Relaxed structures: Pnma SrHfO3(010) on R-3m LaCuO2(01-12)

2 cells of SrHfO3(010) on 3 of LaCuO2(01-12), with [100] along [01-1-1]; the film is strained by +4.8% and −0.2% in the plane and −1.0% along its normal. The learned potential PET-MAD placed the film on the substrate, for up to three pairs of terminations. DFT then relaxed up to 6 Å on each side of the interface, with the rest of the substrate held and the rest of the film rigid, and the same atoms of each slab alone.

The interface (18 Cu, 20 Hf, 18 La, 96 O and 20 Sr atoms), relaxed in r2SCAN+rVV10:
172
Lattice="0 6.0539 0 -11.4957 0 0 0 0 50.4" pbc="T T F"
O -11.492 4.649 7.04
O -7.66 4.649 7.04
O -3.828 4.649 7.04
La -9.576 5.849 7.525
La -5.744 5.849 7.525
La -1.912 5.849 7.525
Cu -11.489 2.964 7.616
Cu -7.657 2.964 7.616
Cu -3.825 2.964 7.616
O -11.491 1.242 8.12
O -7.659 1.242 8.12
O -3.827 1.242 8.12
O -9.575 5.856 9.874
O -5.743 5.856 9.874
O -1.911 5.856 9.874
La -7.663 1.182 10.518
La -3.832 1.182 10.518
La 0 1.182 10.518
Cu -9.576 4.185 10.544
Cu -5.744 4.185 10.544
Cu -1.912 4.185 10.544
O -9.579 2.508 11.189
O -5.747 2.508 11.189
O -1.915 2.508 11.189
O -7.664 1.064 12.952
O -3.832 1.064 12.952
O 0 1.064 12.952
La -9.58 2.416 13.61
La -5.748 2.416 13.61
La -1.916 2.416 13.61
Cu -7.664 5.443 13.61
Cu -3.832 5.443 13.61
Cu 0 5.443 13.61
O -7.664 3.768 14.267
O -3.832 3.768 14.267
O 0 3.768 14.267
O -9.58 2.276 16.041
O -5.748 2.276 16.041
O -1.916 2.276 16.041
Cu -9.58 0.602 16.699
Cu -5.748 0.602 16.699
Cu -1.916 0.602 16.699
La -7.664 3.629 16.699
La -3.832 3.629 16.699
La 0 3.629 16.699
O -9.58 4.981 17.356
O -5.748 4.981 17.356
O -1.916 4.981 17.356
O -11.477 3.366 19.095
O -3.903 3.527 19.112
O -7.611 3.567 19.121
Cu -3.787 1.794 19.486
Cu -7.764 1.857 19.562
Cu -0.01 1.668 19.734
La -9.584 4.79 19.748
La -1.91 4.711 19.771
La -5.76 5.051 19.784
O -3.668 0.14 20.149
O -7.873 0.235 20.272
O -11.477 6.017 20.407
O -1.602 1.893 22.007
O -5.775 5.835 22.091
La -3.713 0.964 22.533
Cu -1.825 3.537 22.634
La -7.565 1.212 22.669
Cu -5.668 4.175 22.739
La -0.007 0.353 22.855
O -5.485 2.436 23.125
Cu -9.537 3.817 23.12
O -2.21 5.253 23.069
O -10.148 2.166 23.328
O -8.944 5.492 23.259
O -6.92 0.905 24.913
O -0.896 0.823 24.974
O -3.872 0.811 25.062
Hf -2.385 5.276 25.235
Hf -5.38 2.422 25.251
O -6.741 3.921 25.334
O -0.912 3.874 25.27
Hf -10.971 2.389 25.41
Hf -8.249 5.371 25.406
O -3.85 3.826 25.546
O -9.644 0.806 25.796
O -9.593 3.856 25.828
Sr -2.49 2.256 27.148
Sr -5.243 5.447 27.142
O -5.56 2.037 27.228
O -2.198 5.594 27.223
O -0.016 2.16 27.322
Sr -8.14 2.271 27.303
Sr -11.105 5.487 27.306
O -7.718 5.581 27.327
O -9.764 4 28.989
O -4.043 4.021 28.956
O -9.479 0.977 29.062
O -3.688 1.013 29.091
Hf -11.054 2.309 29.304
Hf -5.287 2.293 29.299
Hf -8.191 5.339 29.297
Hf -2.465 5.347 29.293
O -6.894 3.687 29.494
O -1.147 3.736 29.52
O -0.847 0.66 29.615
O -6.602 0.703 29.65
Sr -8.149 2.143 31.302
Sr -2.401 2.143 31.302
O -10.647 2.451 31.302
O -4.899 2.451 31.302
Sr -11.102 5.168 31.301
Sr -5.354 5.168 31.301
O -8.603 5.476 31.301
O -2.856 5.476 31.301
O -6.571 0.651 33.026
O -0.823 0.651 33.026
O -6.929 3.682 33.026
O -1.181 3.682 33.026
Hf -11.063 2.343 33.318
Hf -5.315 2.343 33.318
Hf -8.187 5.37 33.318
Hf -2.439 5.37 33.318
O -9.447 1.005 33.608
O -3.7 1.005 33.608
O -9.801 4.029 33.609
O -4.053 4.029 33.609
O -11.477 2.234 35.334
O -5.729 2.234 35.334
Sr -8.228 2.544 35.334
Sr -2.48 2.544 35.334
O -7.773 5.264 35.334
O -2.025 5.264 35.334
Sr -11.022 5.569 35.333
Sr -5.274 5.569 35.333
O -9.446 1.006 37.057
O -3.698 1.006 37.057
O -9.801 4.029 37.058
O -4.053 4.029 37.058
Hf -8.189 5.371 37.35
Hf -2.441 5.371 37.35
Hf -11.062 2.341 37.35
Hf -5.314 2.341 37.35
O -6.571 0.651 37.641
O -0.823 0.651 37.641
O -6.929 3.681 37.64
O -1.181 3.681 37.64
Sr -8.148 2.127 39.34
Sr -2.4 2.127 39.34
Sr -11.101 5.152 39.339
Sr -5.353 5.152 39.339
O -10.651 2.466 39.359
O -4.903 2.466 39.359
O -8.597 5.495 39.358
O -2.849 5.495 39.358
O -6.526 0.602 41.102
O -0.778 0.602 41.102
O -6.974 3.63 41.103
O -1.226 3.63 41.103
Hf -11.049 2.392 41.419
Hf -5.301 2.392 41.419
Hf -8.202 5.419 41.419
Hf -2.454 5.419 41.419
O -9.39 1.068 41.678
O -3.643 1.068 41.678
O -9.857 4.093 41.678
O -4.109 4.093 41.678
Sr -8.087 2.682 43.212
Sr -2.339 2.682 43.212
Sr -11.161 5.709 43.209
Sr -5.413 5.709 43.209
O -11.47 2.138 43.376
O -5.722 2.138 43.376
O -7.78 5.163 43.376
O -2.032 5.163 43.376

The strained slab of Pnma SrHfO3(010) alone (20 Hf, 60 O and 20 Sr atoms), relaxed in r2SCAN+rVV10:
100
Lattice="0 6.0539 0 -11.4957 0 0 0 0 32" pbc="T T F"
O -6.733 0.842 6.872
O -0.986 0.842 6.872
O -6.764 3.87 6.875
O -1.017 3.869 6.876
Hf -11.121 2.378 7.102
Hf -5.373 2.378 7.102
Hf -8.125 5.405 7.102
Hf -2.377 5.405 7.102
O -9.609 0.87 7.274
O -3.861 0.871 7.274
O -9.638 3.897 7.274
O -3.89 3.898 7.275
Sr -8.245 2.421 8.874
Sr -2.497 2.421 8.875
Sr -11.001 5.447 8.873
Sr -5.253 5.447 8.873
O -11.431 2.337 9.015
O -5.683 2.337 9.015
O -7.817 5.368 9.015
O -2.069 5.369 9.015
O -9.475 1.004 10.74
O -3.727 1.004 10.74
O -9.772 4.03 10.739
O -4.024 4.03 10.739
Hf -11.05 2.337 11.051
Hf -5.302 2.337 11.051
Hf -8.197 5.364 11.051
Hf -2.45 5.364 11.051
O -6.61 0.715 11.337
O -0.862 0.715 11.338
O -6.891 3.742 11.336
O -1.143 3.742 11.336
Sr -8.148 2.169 13.045
Sr -2.4 2.169 13.045
O -10.646 2.477 13.045
O -4.898 2.477 13.045
Sr -11.101 5.194 13.044
Sr -5.353 5.194 13.044
O -8.602 5.503 13.044
O -2.855 5.503 13.044
O -6.57 0.678 14.768
O -0.822 0.678 14.768
O -6.928 3.708 14.769
O -1.181 3.708 14.769
Hf -11.062 2.369 15.061
Hf -5.314 2.369 15.061
Hf -8.186 5.397 15.06
Hf -2.438 5.397 15.06
O -9.446 1.031 15.351
O -3.699 1.031 15.351
O -9.8 4.056 15.352
O -4.052 4.056 15.352
O -11.476 2.261 17.077
O -5.729 2.261 17.077
Sr -8.227 2.571 17.077
Sr -2.48 2.571 17.077
O -7.772 5.291 17.076
O -2.024 5.291 17.076
Sr -11.021 5.596 17.076
Sr -5.273 5.596 17.076
O -9.445 1.032 18.8
O -3.697 1.032 18.8
O -9.8 4.056 18.801
O -4.053 4.056 18.801
Hf -11.061 2.368 19.093
Hf -5.313 2.368 19.093
Hf -8.188 5.397 19.093
Hf -2.44 5.397 19.093
O -6.57 0.678 19.384
O -0.822 0.678 19.384
O -6.928 3.708 19.382
O -1.18 3.708 19.382
Sr -8.147 2.154 21.082
Sr -2.4 2.154 21.082
O -10.65 2.493 21.102
O -4.902 2.493 21.102
Sr -11.1 5.179 21.082
Sr -5.352 5.179 21.082
O -8.596 5.521 21.101
O -2.849 5.521 21.101
O -6.525 0.629 22.845
O -0.777 0.629 22.845
O -6.973 3.657 22.846
O -1.226 3.657 22.846
Hf -11.048 2.418 23.162
Hf -5.3 2.418 23.162
Hf -8.201 5.446 23.162
Hf -2.454 5.446 23.162
O -9.39 1.095 23.421
O -3.642 1.095 23.421
O -9.856 4.12 23.421
O -4.108 4.12 23.421
Sr -8.086 2.709 24.955
Sr -2.338 2.709 24.955
Sr -11.16 5.736 24.952
Sr -5.412 5.736 24.952
O -11.469 2.165 25.119
O -5.721 2.165 25.119
O -7.779 5.19 25.119
O -2.031 5.19 25.119

The interface (18 Cu, 20 Hf, 18 La, 96 O and 20 Sr atoms), relaxed in r2SCAN+rVV10:
172
Lattice="0 6.0539 0 -11.4957 0 0 0 0 50.4" pbc="T T F"
O -11.492 4.649 7.018
O -7.66 4.649 7.018
O -3.828 4.649 7.018
La -9.576 5.849 7.502
La -5.744 5.849 7.502
La -1.912 5.849 7.502
Cu -11.489 2.964 7.594
Cu -7.657 2.964 7.594
Cu -3.825 2.964 7.594
O -11.491 1.242 8.098
O -7.659 1.242 8.098
O -3.827 1.242 8.098
O -9.575 5.856 9.852
O -5.743 5.856 9.852
O -1.911 5.856 9.852
La -7.663 1.182 10.496
La -3.832 1.182 10.496
La 0 1.182 10.496
Cu -9.576 4.185 10.522
Cu -5.744 4.185 10.522
Cu -1.912 4.185 10.522
O -9.579 2.508 11.167
O -5.747 2.508 11.167
O -1.915 2.508 11.167
O -7.664 1.064 12.93
O -3.832 1.064 12.93
O 0 1.064 12.93
La -9.58 2.416 13.588
La -5.748 2.416 13.588
La -1.916 2.416 13.588
Cu -7.664 5.443 13.588
Cu -3.832 5.443 13.588
Cu 0 5.443 13.588
O -7.664 3.768 14.245
O -3.832 3.768 14.245
O 0 3.768 14.245
O -9.58 2.276 16.019
O -5.748 2.276 16.019
O -1.916 2.276 16.019
Cu -9.58 0.602 16.677
Cu -5.748 0.602 16.677
Cu -1.916 0.602 16.677
La -7.664 3.629 16.677
La -3.832 3.629 16.677
La 0 3.629 16.677
O -9.58 4.981 17.334
O -5.748 4.981 17.334
O -1.916 4.981 17.334
O 0.001 3.396 19.133
O -7.627 3.539 19.097
O -3.869 3.569 19.087
Cu -3.808 1.879 19.614
Cu -7.704 1.857 19.658
La -1.936 4.823 19.739
Cu -11.486 1.723 19.813
La -9.561 4.787 19.763
La -5.75 4.927 19.803
O -3.768 0.223 20.241
O -7.756 0.202 20.303
O -11.479 0.004 20.423
O -5.729 5.256 22.201
O -2.255 4.767 22.276
O -9.282 4.714 22.39
Cu -1.833 3.055 22.546
La -3.759 0.606 22.632
La -7.714 0.553 22.703
Cu -9.692 2.999 22.672
Cu -5.743 3.559 22.786
La -0.029 5.664 22.815
O -1.47 1.393 23.012
O -5.744 1.8 23.134
O -10.018 1.337 23.179
O -0.413 4.404 25.042
O -8.091 0.932 25.226
O -3.227 0.916 25.157
Sr -0.101 1.833 25.181
O -6.106 4.279 25.257
Sr -8.539 4.48 25.36
Sr -2.955 4.466 25.381
Sr -5.76 1.615 25.527
O -9.964 3.033 26.803
O -10.383 0.065 26.863
O -4.2 3.043 27.016
Hf -8.699 1.286 27.144
Hf -0.055 4.443 27.093
O -4.673 0.023 27.24
Hf -3 1.295 27.156
O -1.382 2.678 27.21
Hf -5.847 4.398 27.241
O -1.738 5.669 27.393
O -7.143 2.655 27.477
O -7.53 5.615 27.583
Sr -0.155 1.133 29.191
O -9.153 1.437 29.197
O -3.282 1.451 29.207
Sr -2.938 4.116 29.208
O -11.233 4.425 29.155
Sr -5.857 1.14 29.267
Sr -8.683 4.083 29.25
O -5.435 4.335 29.266
O -7.104 2.636 30.93
O -1.356 2.636 30.93
O -7.462 5.667 30.93
O -1.715 5.667 30.93
Hf -8.72 1.301 31.222
Hf -2.972 1.301 31.222
Hf -5.848 4.328 31.223
Hf -0.1 4.328 31.223
O -9.98 2.99 31.512
O -4.233 2.99 31.512
O -10.334 6.014 31.514
O -4.586 6.014 31.514
O -8.306 1.195 33.238
O -2.558 1.195 33.238
Sr -5.807 1.5 33.238
Sr -0.06 1.5 33.238
O -6.263 4.219 33.239
O -0.515 4.219 33.239
Sr -8.761 4.529 33.239
Sr -3.014 4.529 33.239
O -9.979 2.991 34.962
O -4.231 2.991 34.962
O -10.335 6.014 34.963
O -4.587 6.014 34.963
Hf -8.722 1.302 35.254
Hf -2.974 1.302 35.254
Hf -5.847 4.326 35.255
Hf -0.099 4.326 35.255
O -7.104 2.636 35.546
O -1.356 2.636 35.546
O -7.462 5.666 35.544
O -1.714 5.666 35.544
Sr -5.887 1.099 37.27
Sr -0.139 1.099 37.27
O -9.137 1.407 37.27
O -3.389 1.407 37.27
Sr -8.682 4.128 37.271
Sr -2.934 4.128 37.271
O -11.18 4.436 37.271
O -5.432 4.436 37.271
O -7.104 2.636 38.994
O -1.356 2.636 38.994
O -7.462 5.667 38.994
O -1.715 5.667 38.994
Hf -8.738 1.266 39.267
Hf -2.99 1.266 39.267
Hf -5.835 4.291 39.266
Hf -0.087 4.291 39.266
O -9.976 2.992 39.567
O -4.228 2.992 39.567
O -10.339 6.017 39.57
O -4.591 6.017 39.57
O -8.367 1.252 41.3
O -2.62 1.252 41.3
O -6.197 4.274 41.301
O -0.45 4.274 41.301
Sr -8.77 4.393 41.449
Sr -3.023 4.393 41.449
Sr -5.8 1.364 41.452
Sr -0.052 1.364 41.452
O -10.136 2.826 43.056
O -4.388 2.826 43.056
O -10.178 5.852 43.056
O -4.43 5.852 43.056
Hf -8.664 1.314 43.218
Hf -2.916 1.314 43.218
Hf -5.906 4.339 43.218
Hf -0.158 4.339 43.218
O -7.259 2.785 43.429
O -1.511 2.785 43.429
O -7.307 5.813 43.421
O -1.559 5.813 43.421

The strained slab of Pnma SrHfO3(010) alone (20 Hf, 60 O and 20 Sr atoms), relaxed in r2SCAN+rVV10:
100
Lattice="0 6.0539 0 -11.4957 0 0 0 0 32" pbc="T T F"
O -8.329 1.136 6.885
O -2.569 1.133 6.885
O -6.261 4.161 6.885
O -0.502 4.162 6.886
Sr -5.956 1.674 7.059
Sr -0.199 1.675 7.059
Sr -8.631 4.702 7.059
Sr -2.874 4.702 7.058
O -10.401 0.069 8.593
O -4.653 0.069 8.586
O -9.925 3.097 8.593
O -4.178 3.096 8.586
Hf -8.74 1.387 8.847
Hf -2.991 1.387 8.843
Hf -5.839 4.414 8.843
Hf -0.092 4.413 8.847
O -7.063 2.62 9.159
O -1.316 2.622 9.157
O -7.514 5.649 9.157
O -1.768 5.647 9.159
Sr -5.894 1.116 10.929
Sr -0.147 1.116 10.928
O -9.134 1.451 10.899
O -3.385 1.452 10.897
Sr -8.685 4.145 10.929
Sr -2.938 4.144 10.93
O -11.193 4.479 10.899
O -5.446 4.479 10.898
O -7.109 2.668 12.619
O -1.361 2.668 12.619
O -7.468 5.699 12.619
O -1.72 5.699 12.619
Hf -8.726 1.333 12.911
Hf -2.978 1.333 12.911
Hf -5.853 4.36 12.912
Hf -0.106 4.36 12.912
O -9.986 3.022 13.201
O -4.238 3.022 13.201
O -10.339 6.047 13.203
O -4.591 6.047 13.203
O -8.311 1.227 14.927
O -2.563 1.227 14.927
Sr -5.813 1.532 14.927
Sr -0.065 1.532 14.927
O -6.268 4.251 14.927
O -0.52 4.251 14.927
Sr -8.767 4.561 14.927
Sr -3.019 4.561 14.927
O -9.985 3.023 16.65
O -4.237 3.023 16.65
O -10.34 6.046 16.651
O -4.592 6.046 16.651
Hf -8.727 1.334 16.943
Hf -2.979 1.334 16.943
Hf -5.852 4.358 16.944
Hf -0.104 4.358 16.944
O -7.109 2.668 17.234
O -1.361 2.668 17.234
O -7.467 5.698 17.233
O -1.72 5.698 17.233
Sr -5.893 1.131 18.959
Sr -0.145 1.131 18.959
O -9.142 1.439 18.959
O -3.394 1.439 18.959
Sr -8.687 4.16 18.959
Sr -2.939 4.16 18.959
O -11.185 4.468 18.959
O -5.438 4.468 18.959
O -7.109 2.668 20.683
O -1.361 2.668 20.683
O -7.468 5.699 20.683
O -1.72 5.699 20.683
Hf -8.743 1.298 20.955
Hf -2.995 1.298 20.955
Hf -5.84 4.323 20.954
Hf -0.092 4.323 20.954
O -9.981 3.024 21.256
O -4.233 3.024 21.256
O -10.344 6.049 21.259
O -4.596 6.049 21.259
O -8.373 1.284 22.989
O -2.625 1.284 22.989
O -6.203 4.306 22.989
O -0.455 4.306 22.989
Sr -5.806 1.396 23.14
Sr -0.058 1.396 23.14
Sr -8.776 4.425 23.138
Sr -3.028 4.425 23.138
O -10.141 2.858 24.745
O -4.393 2.858 24.745
O -10.183 5.884 24.744
O -4.436 5.884 24.744
Hf -8.669 1.346 24.906
Hf -2.921 1.346 24.906
Hf -5.912 4.371 24.907
Hf -0.164 4.371 24.907
O -7.264 2.817 25.117
O -1.516 2.817 25.117
O -7.312 5.845 25.109
O -1.564 5.845 25.109
